Relaxed structures: Pm-3m HfRu(100) on I4/m Ga2Te5(101)

8 cells of HfRu(100) on 2 of Ga2Te5(101), with [001] along [1-1-1]; the film is strained by +3.1% and −1.1% in the plane and −0.4% along its normal. The learned potential PET-MAD placed the film on the substrate, for up to three pairs of terminations. DFT then relaxed up to 6 Å on each side of the interface, with the rest of the substrate held and the rest of the film rigid, and the same atoms of each slab alone.

The interface (20 Ga, 32 Hf, 32 Ru and 50 Te atoms), relaxed in r2SCAN+rVV10:
134
Lattice="6.6256 0 0 -3.0729 12.766 0 0 0 50.4" pbc="T T F"
Te 3.451 4.487 6.582
Te -1.399 10.87 6.582
Te -0.079 1.798 7.579
Te 1.697 8.181 7.579
Ga 2.31 2.756 8.02
Ga 4.086 9.14 8.02
Te -0.991 4.567 8.381
Te 0.785 10.95 8.381
Te 3.327 0.951 9.61
Te -1.522 7.334 9.61
Ga 0.714 0.62 9.838
Ga 2.491 7.003 9.838
Te 1.685 4.558 10.249
Te 3.462 10.941 10.249
Te -0.242 1.681 12.08
Te 1.534 8.064 12.08
Ga 0.72 5.58 12.496
Ga 2.496 11.963 12.496
Te 4.734 5.309 12.834
Te -0.115 11.692 12.834
Te 2.256 1.714 13.799
Te 4.033 8.097 13.799
Te 1.555 4.502 14.765
Te 3.331 10.885 14.765
Ga 5.569 4.231 15.102
Ga 0.72 10.614 15.102
Te 4.754 1.747 15.519
Te -0.095 8.13 15.519
Te 4.607 5.365 17.292
Te -0.242 11.748 17.292
Ga 3.793 2.881 17.709
Ga -1.057 9.264 17.709
Te 1.181 2.61 18.046
Te 2.958 8.993 18.046
Te 0.48 5.398 19.012
Te 2.256 11.781 19.012
Te 4.628 1.803 19.977
Te -0.222 8.186 19.977
Ga 2.016 1.532 20.315
Ga 3.793 7.915 20.315
Te 2.978 5.431 20.732
Te -1.871 11.814 20.732
Te 1.055 2.666 22.505
Te 2.831 9.049 22.505
Ga 0.24 0.182 22.921
Ga 2.016 6.565 22.921
Te -0.595 6.294 23.259
Te 1.181 12.677 23.259
Te 3.553 2.699 24.224
Te -1.296 9.082 24.224
Te 2.851 5.487 25.19
Te -1.998 11.87 25.19
Ga 0.24 5.216 25.528
Ga 2.016 11.599 25.528
Te -0.575 2.732 25.944
Te 1.201 9.115 25.944
Te 3.971 0.005 27.56
Ga 4.976 4.261 27.742
Te -0.424 6.452 27.67
Ga -0.234 10.495 27.775
Te 3.982 10.081 28.68
Te 2.858 3.672 28.908
Te 1.671 0.687 30.639
Te 5.426 0.75 30.65
Te 2.155 7.089 30.62
Te -1.664 7.107 30.713
Te 0.403 10.271 31.246
Te 0.215 3.967 31.267
Ga 3.547 3.834 31.432
Ga 3.768 10.301 31.35
Ru 1.806 2.289 32.733
Ru 5.257 2.311 32.742
Ru 1.927 5.524 32.741
Ru 2.03 8.689 32.725
Ru -1.246 11.884 32.733
Ru 2.093 11.881 32.688
Ru 5.192 5.492 32.754
Ru -1.32 8.685 32.754
Hf 3.514 0.705 34.248
Hf 0.198 0.711 34.278
Hf 0.244 3.913 34.311
Hf 3.541 3.89 34.288
Hf 0.312 7.097 34.263
Hf 3.618 7.095 34.29
Hf 0.389 10.284 34.285
Hf 3.695 10.286 34.275
Ru 1.88 2.305 35.902
Ru 5.184 2.305 35.904
Ru 1.932 5.494 35.907
Ru 5.244 5.495 35.908
Ru -1.308 8.693 35.904
Ru 2.002 8.693 35.901
Ru -1.249 11.878 35.897
Ru 2.059 11.877 35.892
Hf 0.192 0.709 37.49
Hf 3.504 0.708 37.482
Hf 0.248 3.9 37.502
Hf 3.562 3.899 37.496
Hf 0.31 7.093 37.487
Hf 3.624 7.093 37.495
Hf 0.372 10.284 37.494
Hf 3.687 10.284 37.492
Ru 1.878 2.305 39.101
Ru 5.19 2.305 39.101
Ru 1.938 5.496 39.101
Ru 5.25 5.496 39.101
Ru -1.315 8.688 39.101
Ru 1.998 8.688 39.101
Ru -1.255 11.879 39.101
Ru 2.058 11.879 39.101
Hf 0.194 0.71 40.688
Hf 3.507 0.71 40.688
Hf 0.254 3.901 40.688
Hf 3.567 3.901 40.688
Hf 0.314 7.093 40.688
Hf 3.627 7.093 40.688
Hf 0.374 10.284 40.688
Hf 3.687 10.284 40.688
Ru 1.878 2.302 42.371
Ru 5.191 2.302 42.371
Ru 1.938 5.494 42.371
Ru 5.251 5.494 42.371
Ru -1.315 8.685 42.371
Ru 1.998 8.685 42.371
Ru -1.255 11.877 42.371
Ru 2.058 11.877 42.371
Hf 0.194 0.713 43.877
Hf 3.506 0.713 43.877
Hf 0.254 3.905 43.877
Hf 3.566 3.905 43.877
Hf 0.314 7.096 43.877
Hf 3.626 7.096 43.877
Hf 0.374 10.287 43.877
Hf 3.686 10.287 43.877

The strained slab of Pm-3m HfRu(100) alone (32 Hf and 32 Ru atoms), relaxed in r2SCAN+rVV10:
64
Lattice="6.6256 0 0 -3.0729 12.766 0 0 0 25.6" pbc="T T F"
Ru 1.868 2.284 7.375
Ru 5.18 2.284 7.375
Ru 1.927 5.48 7.371
Ru 5.24 5.479 7.371
Ru -1.324 8.678 7.371
Ru 1.989 8.678 7.371
Ru -1.265 11.874 7.375
Ru 2.048 11.874 7.375
Hf 0.182 0.696 8.671
Hf 3.495 0.697 8.672
Hf 0.242 3.887 8.662
Hf 3.555 3.888 8.662
Hf 0.302 7.079 8.664
Hf 3.615 7.079 8.663
Hf 0.363 10.271 8.662
Hf 3.675 10.271 8.662
Ru 1.868 2.293 10.376
Ru 5.181 2.293 10.376
Ru 1.928 5.484 10.375
Ru 5.241 5.484 10.375
Ru -1.325 8.675 10.375
Ru 1.988 8.675 10.375
Ru -1.265 11.866 10.376
Ru 2.048 11.866 10.376
Hf 0.182 0.697 11.892
Hf 3.494 0.697 11.892
Hf 0.242 3.889 11.888
Hf 3.554 3.889 11.888
Hf 0.302 7.08 11.89
Hf 3.614 7.08 11.889
Hf 0.362 10.272 11.888
Hf 3.674 10.272 11.888
Ru 1.868 2.293 13.532
Ru 5.181 2.293 13.532
Ru 1.928 5.484 13.532
Ru 5.24 5.484 13.532
Ru -1.325 8.676 13.532
Ru 1.988 8.676 13.532
Ru -1.265 11.867 13.532
Ru 2.048 11.867 13.532
Hf 0.184 0.698 15.119
Hf 3.497 0.698 15.119
Hf 0.244 3.889 15.119
Hf 3.557 3.889 15.119
Hf 0.304 7.081 15.119
Hf 3.617 7.081 15.119
Hf 0.364 10.272 15.119
Hf 3.677 10.272 15.119
Ru 1.868 2.29 16.802
Ru 5.181 2.29 16.802
Ru 1.928 5.482 16.802
Ru 5.241 5.482 16.802
Ru -1.325 8.673 16.802
Ru 1.988 8.673 16.802
Ru -1.265 11.865 16.802
Ru 2.048 11.865 16.802
Hf 0.184 0.701 18.308
Hf 3.497 0.701 18.308
Hf 0.244 3.893 18.308
Hf 3.557 3.893 18.308
Hf 0.304 7.084 18.308
Hf 3.617 7.084 18.308
Hf 0.364 10.276 18.308
Hf 3.676 10.276 18.308

The interface (20 Ga, 32 Hf, 32 Ru and 50 Te atoms), relaxed in r2SCAN+rVV10:
134
Lattice="6.6256 0 0 -3.0729 12.766 0 0 0 51.2" pbc="T T F"
Te 3.451 4.487 6.818
Te -1.399 10.87 6.818
Te -0.079 1.798 7.814
Te 1.697 8.181 7.814
Ga 2.31 2.756 8.256
Ga 4.086 9.14 8.256
Te -0.991 4.567 8.617
Te 0.785 10.95 8.617
Te 3.327 0.951 9.846
Te -1.522 7.334 9.846
Ga 0.714 0.62 10.074
Ga 2.491 7.003 10.074
Te 1.685 4.558 10.485
Te 3.462 10.941 10.485
Te -0.242 1.681 12.316
Te 1.534 8.064 12.316
Ga 0.72 5.58 12.732
Ga 2.496 11.963 12.732
Te 4.734 5.309 13.07
Te -0.115 11.692 13.07
Te 2.256 1.714 14.035
Te 4.033 8.097 14.035
Te 1.555 4.502 15.001
Te 3.331 10.885 15.001
Ga 5.569 4.231 15.338
Ga 0.72 10.614 15.338
Te 4.754 1.747 15.755
Te -0.095 8.13 15.755
Te 4.607 5.365 17.528
Te -0.242 11.748 17.528
Ga 3.793 2.881 17.945
Ga -1.057 9.264 17.945
Te 1.181 2.61 18.282
Te 2.958 8.993 18.282
Te 0.48 5.398 19.248
Te 2.256 11.781 19.248
Te 4.628 1.803 20.213
Te -0.222 8.186 20.213
Ga 2.016 1.532 20.551
Ga 3.793 7.915 20.551
Te 2.978 5.431 20.968
Te -1.871 11.814 20.968
Te 1.055 2.666 22.741
Te 2.831 9.049 22.741
Ga 0.24 0.182 23.157
Ga 2.016 6.565 23.157
Te -0.595 6.294 23.495
Te 1.181 12.677 23.495
Te 3.553 2.699 24.46
Te -1.296 9.082 24.46
Te 2.851 5.487 25.426
Te -1.998 11.87 25.426
Ga 0.24 5.216 25.764
Ga 2.016 11.599 25.764
Te -0.575 2.732 26.18
Te 1.201 9.115 26.18
Te -0.453 6.385 27.931
Ga -0.227 10.531 27.923
Te 1.067 12.706 27.983
Ga 4.98 4.178 28.056
Te 4.093 9.695 28.612
Te 2.791 3.569 29.142
Te 1.872 7.347 30.974
Te -1.564 7.182 31.113
Te 3.473 12.707 31.144
Ga 3.693 10.009 31.258
Ga 3.265 4.74 31.423
Te -0.041 3.969 31.542
Te 3.249 1.341 31.945
Te 0.161 10.498 31.894
Hf 1.587 5.829 33.5
Hf 1.9 8.88 33.526
Hf -1.59 12.231 33.535
Hf 1.935 12.211 33.525
Hf 4.925 5.716 33.559
Hf -1.568 8.826 33.553
Hf 5.052 2.714 33.669
Hf 1.569 2.787 33.697
Ru 3.274 1.036 35.143
Ru 0.146 10.59 35.088
Ru 3.465 10.626 35.135
Ru -0.036 1.055 35.198
Ru 3.327 4.21 35.242
Ru 0.092 7.395 35.157
Ru 3.39 7.386 35.152
Ru 0.008 4.245 35.286
Hf 1.707 5.83 36.811
Hf 5.015 5.827 36.825
Hf -1.536 9.008 36.781
Hf 1.776 9.013 36.777
Hf -1.477 12.19 36.771
Hf 1.828 12.192 36.771
Hf 1.653 2.622 36.853
Hf 4.96 2.621 36.853
Ru 0.145 10.604 38.347
Ru -0.037 1.009 38.383
Ru 3.274 1.012 38.364
Ru 0.018 4.218 38.406
Ru 3.328 4.218 38.399
Ru 0.08 7.419 38.378
Ru 3.391 7.416 38.375
Ru 3.457 10.598 38.362
Hf 1.647 2.619 40.021
Hf 4.96 2.619 40.021
Hf 1.707 5.811 40.021
Hf 5.02 5.811 40.021
Hf -1.545 9.002 40.021
Hf 1.767 9.002 40.021
Hf -1.485 12.194 40.021
Hf 1.827 12.194 40.021
Ru -0.038 1.021 41.551
Ru 3.275 1.021 41.551
Ru 0.022 4.212 41.551
Ru 3.335 4.212 41.551
Ru 0.082 7.404 41.551
Ru 3.395 7.404 41.551
Ru 0.142 10.595 41.551
Ru 3.455 10.595 41.551
Hf 1.648 2.615 43.262
Hf 4.961 2.615 43.262
Hf 1.708 5.807 43.262
Hf 5.021 5.807 43.262
Hf -1.545 8.998 43.262
Hf 1.768 8.998 43.262
Hf -1.485 12.19 43.262
Hf 1.828 12.19 43.262
Ru -0.039 1.019 44.543
Ru 3.273 1.019 44.543
Ru 0.021 4.211 44.543
Ru 3.334 4.211 44.543
Ru 0.081 7.402 44.543
Ru 3.394 7.402 44.543
Ru 0.141 10.594 44.543
Ru 3.454 10.594 44.543

The strained slab of Pm-3m HfRu(100) alone (32 Hf and 32 Ru atoms), relaxed in r2SCAN+rVV10:
64
Lattice="6.6256 0 0 -3.0729 12.766 0 0 0 25.6" pbc="T T F"
Hf 1.656 2.543 7.43
Hf 4.968 2.543 7.43
Hf 1.707 5.72 7.426
Hf 5.019 5.719 7.426
Hf -1.54 8.9 7.433
Hf 1.772 8.9 7.433
Hf -1.48 12.106 7.443
Hf 1.832 12.107 7.444
Ru -0.036 0.933 8.895
Ru 3.277 0.934 8.895
Ru 0.026 4.125 8.894
Ru 3.338 4.125 8.895
Ru 0.083 7.318 8.897
Ru 3.396 7.317 8.897
Ru 0.147 10.509 8.893
Ru 3.46 10.508 8.893
Hf 1.651 2.53 10.587
Hf 4.964 2.53 10.587
Hf 1.711 5.721 10.587
Hf 5.024 5.721 10.587
Hf -1.542 8.912 10.588
Hf 1.771 8.911 10.588
Hf -1.482 12.104 10.59
Hf 1.831 12.104 10.59
Ru -0.035 0.934 12.135
Ru 3.277 0.934 12.135
Ru 0.024 4.126 12.136
Ru 3.337 4.126 12.136
Ru 0.084 7.317 12.136
Ru 3.397 7.317 12.136
Ru 0.144 10.508 12.135
Ru 3.457 10.508 12.135
Hf 1.65 2.53 13.788
Hf 4.963 2.53 13.788
Hf 1.71 5.722 13.788
Hf 5.023 5.722 13.788
Hf -1.543 8.914 13.788
Hf 1.77 8.914 13.788
Hf -1.483 12.105 13.788
Hf 1.83 12.105 13.788
Ru -0.035 0.932 15.318
Ru 3.278 0.932 15.318
Ru 0.025 4.124 15.318
Ru 3.338 4.124 15.318
Ru 0.085 7.315 15.318
Ru 3.398 7.315 15.318
Ru 0.145 10.507 15.318
Ru 3.458 10.507 15.318
Hf 1.651 2.527 17.028
Hf 4.964 2.527 17.028
Hf 1.711 5.718 17.028
Hf 5.024 5.718 17.028
Hf -1.542 8.91 17.028
Hf 1.771 8.91 17.028
Hf -1.482 12.101 17.028
Hf 1.831 12.101 17.028
Ru -0.036 0.93 18.309
Ru 3.276 0.93 18.309
Ru 0.024 4.122 18.309
Ru 3.336 4.122 18.309
Ru 0.084 7.313 18.309
Ru 3.396 7.313 18.309
Ru 0.144 10.505 18.309
Ru 3.456 10.505 18.309
